Relaxed point defects in In6MoO12 (R-3)

Each is one defect in a periodic cell, named by the atoms that it adds and removes. Nearby atoms may have rearranged, and its site needn't be the most stable one. Unless it was free, the lattice is the bulk crystal's, which may come from another functional.

One interstitial O atom (In24Mo4O49), loosely relaxed in r2SCAN:
77
Lattice="-4.754 -8.2342 0 4.754 -8.2342 0 0 -5.4895 11.9346" pbc="T T T"
Mo 4.733 -8.223 0.015
In 0.873 -13.004 0.196
In -2.225 -10.649 0.205
In 1.324 -9.174 0.216
O -1.137 -12.618 0.529
O 1.992 -11.103 0.567
O -0.852 -9.147 0.599
O 0.948 -15.123 1.02
O -4.184 -9.654 1.108
O 3.114 -8.013 1.054
O -0.98 -6.737 1.93
O 1.562 -5.598 1.937
O -0.662 -3.97 1.922
O 0.835 -12.748 2.424
O -2.063 -10.83 2.386
O 1.128 -9.348 2.462
In -1.372 -12.754 2.733
In 2.196 -11.245 2.824
In -0.871 -8.891 2.812
Mo -0.045 -5.417 2.952
In 1.336 -14.667 3.147
In -3.898 -10.26 3.225
In 2.517 -7.943 3.212
O -0.872 -14.648 3.517
O -2.804 -8.369 3.471
O 3.593 -9.872 3.589
O 0.583 -7.016 3.984
O -1.655 -5.248 4.019
O 0.881 -4.222 4.114
O -0.944 -12.319 4.829
O -1.03 -9.769 4.781
O 1.546 -11.112 4.965
O 1.153 -14.866 5.359
O -3.932 -9.992 5.447
O 2.767 -7.99 5.456
In -2.533 -8.471 5.741
In -0.793 -14.375 5.813
In 3.359 -9.953 5.833
Mo -0.105 -11.062 5.895
In 0.88 -7.2 6.08
In 2.479 -13.397 6.151
In -3.457 -11.866 6.223
O -2.686 -13.754 6.549
O 3.872 -11.895 6.529
O 0.429 -9.271 6.524
O -1.148 -7.023 6.475
O 0.532 -12.685 6.945
O -1.541 -10.943 7.113
O 1.34 -10.047 7.293
O -0.792 -17.802 7.918
O 1.66 -16.588 7.898
O -0.713 -15.073 7.916
O 2.761 -13.526 8.412
O -3.631 -12.072 8.446
O 0.888 -7.283 8.351
In -1.319 -7.238 8.707
In -2.537 -13.984 8.799
In 3.879 -11.65 8.776
Mo 0.039 -16.449 8.959
In 0.858 -12.995 9.137
In -2.208 -10.677 9.185
In 1.377 -9.133 9.294
O -1.139 -12.605 9.528
O -0.818 -9.148 9.491
O 1.999 -11.122 9.571
O 0.72 -17.902 10.043
O -1.575 -16.341 10.048
O 0.931 -15.127 10.02
O -0.903 -6.775 10.844
O -3.11 -13.948 10.925
O 4.113 -12.274 10.87
O 0.832 -12.763 11.4
O -1.959 -10.779 11.403
O 1.12 -9.309 11.46
In -0.881 -8.869 11.729
In -1.371 -12.74 11.757
In 2.219 -11.276 11.771

One interstitial O atom (In24Mo4O49, charge +2), loosely relaxed in r2SCAN:
77
Lattice="-4.754 -8.2342 0 4.754 -8.2342 0 0 -5.4895 11.9346" pbc="T T T"
Mo 4.71 -8.307 0.036
In -2.254 -10.629 0.131
In 0.911 -13.104 0.3
In 1.343 -9.28 0.292
O -1.106 -12.584 0.488
O -0.834 -9.202 0.546
O 2.014 -11.196 0.586
O 0.965 -15.202 1.049
O -4.134 -9.763 1.093
O 3.179 -8.17 1.118
O 1.553 -5.625 1.864
O -0.639 -4.052 1.924
O -1.013 -6.826 1.985
O -2.015 -10.82 2.419
O 0.841 -12.817 2.461
O 1.098 -9.442 2.492
In -1.33 -12.734 2.683
In -0.914 -8.912 2.713
In 2.25 -11.366 2.853
Mo 0.061 -5.479 2.988
In 1.429 -14.723 3.136
In -3.909 -10.329 3.196
In 2.505 -8.061 3.182
O -0.929 -14.682 3.373
O 3.596 -9.951 3.598
O -2.807 -8.449 3.571
O 0.669 -6.967 4.018
O -1.616 -5.287 4.023
O 0.935 -4.225 4.086
O -0.887 -12.203 4.847
O -0.633 -9.423 4.836
O 1.616 -11.26 5.045
O 1.047 -14.791 5.368
O 2.729 -8.12 5.405
In -1.024 -14.459 5.453
O -3.92 -10.09 5.461
Mo -0.091 -10.807 5.816
In 3.385 -10.056 5.82
In -2.712 -8.451 5.767
In 2.53 -13.456 6.108
In -3.419 -11.986 6.229
In 0.817 -7.518 6.156
O -2.82 -13.949 6.488
O -1.211 -7.183 6.49
O 3.897 -11.957 6.612
O -1.565 -10.809 6.998
O 0.93 -9.705 6.996
O -0.573 -13.25 7.177
O 0.635 -12.483 7.192
O -0.926 -17.692 7.892
O 1.527 -16.625 7.91
O -0.43 -14.472 7.961
O 2.74 -13.637 8.413
O 0.836 -7.313 8.37
O -3.55 -12.135 8.453
In -1.327 -7.319 8.736
In 3.915 -11.831 8.792
In -2.522 -14.088 8.891
Mo 0.116 -16.714 9.114
In 1.372 -9.231 9.092
In -2.05 -10.84 9.168
In 0.937 -13.147 9.376
O 2.04 -11.169 9.499
O -0.845 -9.213 9.482
O -1.091 -12.66 9.679
O -1.586 -16.15 9.826
O 0.624 -18.111 10.069
O 0.941 -15.325 10.083
O 4.096 -12.331 10.903
O -0.925 -6.828 10.865
O -3.128 -14.016 10.967
O 1.175 -9.312 11.312
O -1.972 -10.805 11.402
O 0.939 -12.842 11.491
In 2.243 -11.234 11.709
In -0.836 -8.942 11.749
In -1.383 -12.757 11.83

One interstitial O atom (In24Mo4O49, charge +4), loosely relaxed in r2SCAN:
77
Lattice="-4.754 -8.2342 0 4.754 -8.2342 0 0 -5.4895 11.9346" pbc="T T T"
Mo -4.667 -8.19 0.018
In 1.432 -9.211 0.101
In 0.82 -13.049 0.208
In -2.266 -10.798 0.221
O -0.938 -9.179 0.356
O -1.174 -12.68 0.626
O 1.91 -11.166 0.576
O 3.122 -7.97 1.021
O -4.098 -9.698 1.054
O 0.921 -15.218 1.154
O -0.901 -6.755 1.908
O -0.708 -3.941 1.85
O 1.597 -5.736 2.068
O 1.058 -9.253 2.325
O -2.021 -10.838 2.439
In -1.043 -8.928 2.426
O 0.847 -12.826 2.477
In -1.346 -12.78 2.834
In 2.037 -11.18 2.759
Mo -0.102 -5.287 2.827
In 2.608 -7.963 3.103
In -3.928 -10.224 3.19
In 1.367 -14.712 3.273
O 3.529 -9.912 3.494
O -0.825 -14.678 3.624
O -2.71 -8.439 3.626
O -1.537 -5.386 4.049
O 0.885 -4.181 4.005
O 0.712 -6.921 4.14
O -0.361 -7.762 4.413
O 0.097 -9.037 4.549
O -0.97 -12.219 4.943
O 1.484 -11.143 4.906
O -3.985 -10.043 5.374
O 2.763 -8.1 5.428
O 1.196 -14.832 5.511
In 3.371 -10.051 5.738
In -0.847 -14.512 5.802
In -2.651 -8.571 5.964
In -3.417 -11.943 6.096
Mo 0.081 -11.188 6.11
In 2.729 -13.582 6.192
O -2.744 -13.881 6.529
O 3.883 -11.926 6.506
In 1.054 -7.611 6.523
O -1.041 -7.265 6.621
O -1.596 -10.492 6.73
O 0.59 -12.528 7.118
O 0.941 -9.745 7.058
O -0.922 -17.755 7.855
O -0.689 -15.035 7.925
O 1.632 -16.729 8.024
O -3.569 -11.997 8.298
O 2.794 -13.558 8.378
O 0.912 -7.296 8.594
In -2.519 -13.908 8.748
In 3.927 -11.667 8.764
In -1.422 -7.26 8.868
Mo -0.123 -16.513 8.992
In -2.291 -10.566 9.099
In 0.902 -13.078 9.233
In 1.297 -9.28 9.263
O -1.115 -12.518 9.442
O 2.024 -11.183 9.508
O -0.843 -9.177 9.518
O 0.581 -17.971 10.036
O 0.981 -15.169 9.961
O -1.599 -16.379 10.082
O -3.21 -13.827 10.826
O 4.136 -12.256 10.879
O 3.687 -15.028 10.975
O 0.84 -12.791 11.389
O -2.042 -10.79 11.392
O 1.088 -9.439 11.451
In -1.307 -12.689 11.638
In -0.925 -8.885 11.681
In 2.26 -11.363 11.804

One interstitial O atom (In24Mo4O49, charge +1, atomic moments summing to 0.9 μB), loosely relaxed in r2SCAN:
77
Lattice="-4.754 -8.2342 0 4.754 -8.2342 0 0 -5.4895 11.9346" pbc="T T T"
Mo -0.026 -0.05 0.002
In 0.852 -13.075 0.182
In -2.251 -10.731 0.217
In 1.326 -9.267 0.29
O -0.895 -9.195 0.547
O -1.143 -12.635 0.566
O 1.991 -11.193 0.57
O 0.962 -15.175 1.028
O -4.082 -9.723 1.066
O 3.181 -8.135 1.111
O -0.967 -6.803 1.947
O 1.593 -5.675 1.923
O -0.619 -4.035 1.92
O 0.829 -12.795 2.431
O -1.994 -10.831 2.462
O 1.094 -9.357 2.465
In -0.936 -8.883 2.7
In -1.335 -12.765 2.773
In 2.249 -11.338 2.808
Mo 0.045 -5.498 2.982
In 1.356 -14.692 3.151
In -3.912 -10.32 3.182
In 2.541 -8.014 3.199
O -0.886 -14.667 3.548
O -2.838 -8.404 3.538
O 3.605 -9.926 3.557
O -1.643 -5.259 4.001
O 0.629 -6.929 4.079
O 0.958 -4.201 4.059
O -0.761 -9.403 4.806
O -0.851 -12.261 4.922
O 1.561 -11.024 4.9
O 1.135 -14.783 5.439
O -3.922 -10.055 5.441
O 2.754 -8.109 5.403
In -0.9 -14.466 5.734
Mo -0.106 -10.766 5.763
In 3.399 -10.044 5.817
In -2.675 -8.466 5.793
In 2.706 -13.542 6.117
In -3.4 -11.963 6.183
In 0.892 -7.521 6.191
O -2.757 -13.904 6.521
O 3.939 -11.966 6.512
O -1.136 -7.211 6.512
O 0.94 -12.22 6.943
O -1.565 -10.855 6.99
O 0.851 -9.66 6.991
O 0.094 -13.175 7.424
O 1.57 -16.681 7.922
O -0.807 -15.286 7.855
O -1.053 -17.911 7.953
O 2.781 -13.618 8.399
O -3.593 -12.128 8.399
O 0.865 -7.341 8.403
In -2.551 -14.032 8.778
In 3.899 -11.703 8.781
In -1.344 -7.328 8.752
Mo -0.05 -16.527 8.993
In -2.205 -10.739 9.141
In 1.365 -9.27 9.127
In 0.978 -13.158 9.421
O 1.938 -11.226 9.539
O -0.841 -9.225 9.489
O -1.107 -12.7 9.555
O 0.614 -18.057 9.986
O -1.601 -16.372 10.074
O 0.891 -15.247 10.065
O -3.186 -13.916 10.87
O 4.033 -12.319 10.893
O -0.945 -6.84 10.878
O -1.987 -10.832 11.369
O 1.128 -9.379 11.382
O 0.86 -12.838 11.515
In -0.866 -8.963 11.731
In -1.42 -12.774 11.773
In 2.214 -11.269 11.752

One interstitial O atom (In24Mo4O49, charge +3, atomic moments summing to 0.9 μB), loosely relaxed in r2SCAN:
77
Lattice="-4.754 -8.2342 0 4.754 -8.2342 0 0 -5.4895 11.9346" pbc="T T T"
Mo 4.665 -8.321 0.045
In -2.279 -10.61 0.132
In 0.911 -13.121 0.282
In 1.313 -9.307 0.314
O -1.103 -12.559 0.467
O 2.024 -11.217 0.569
O -0.839 -9.213 0.557
O -3.741 -6.969 1.016
O -4.162 -9.758 1.103
O 3.172 -8.169 1.127
O 1.57 -5.604 1.868
O -0.626 -4.061 1.91
O -0.98 -6.84 1.996
O 0.835 -12.817 2.442
O -2.032 -10.819 2.424
O 1.095 -9.469 2.499
In -1.319 -12.723 2.665
In -0.922 -8.922 2.717
In 2.261 -11.395 2.856
Mo 0.074 -5.48 2.972
In 1.421 -14.722 3.115
In -3.918 -10.332 3.205
In 2.493 -8.082 3.192
O -0.93 -14.698 3.329
O 3.586 -9.969 3.61
O -2.819 -8.44 3.571
O 0.692 -6.961 4.029
O -1.633 -5.277 3.99
O 0.923 -4.238 4.103
O -0.639 -9.421 4.828
O -0.887 -12.221 4.858
O 1.612 -11.294 5.067
O 1.025 -14.749 5.38
In -1.05 -14.442 5.381
O 2.741 -8.121 5.42
O -3.913 -10.088 5.468
In -2.742 -8.426 5.75
Mo -0.09 -10.789 5.801
In 3.401 -10.061 5.826
In 2.575 -13.453 6.067
In -3.402 -11.992 6.225
In 0.822 -7.501 6.152
O -2.757 -13.952 6.533
O -1.219 -7.186 6.471
O 3.922 -11.962 6.609
O -1.554 -10.845 7.003
O 0.924 -9.712 6.989
O -0.467 -13.256 7.17
O 0.637 -12.438 7.239
O -0.937 -17.736 7.921
O 1.453 -16.55 7.883
O -0.342 -14.33 7.995
O 0.799 -7.328 8.349
O 2.741 -13.626 8.4
O -3.549 -12.142 8.465
In -1.36 -7.322 8.714
In 3.915 -11.812 8.786
In -2.62 -14.091 8.939
Mo 0.101 -16.724 9.131
In 1.352 -9.235 9.086
In -2.037 -10.862 9.166
In 1.01 -13.135 9.473
O 2.032 -11.168 9.512
O -0.871 -9.208 9.465
O -1.077 -12.73 9.675
O -1.596 -16.099 9.767
O 0.65 -18.112 10.066
O 0.931 -15.323 10.094
O -0.92 -6.813 10.843
O 4.1 -12.327 10.906
O -3.12 -14.06 10.996
O 1.173 -9.293 11.29
O -1.949 -10.833 11.367
O 0.943 -12.838 11.548
In 2.243 -11.214 11.723
In -0.836 -8.953 11.737
In -1.436 -12.783 11.86
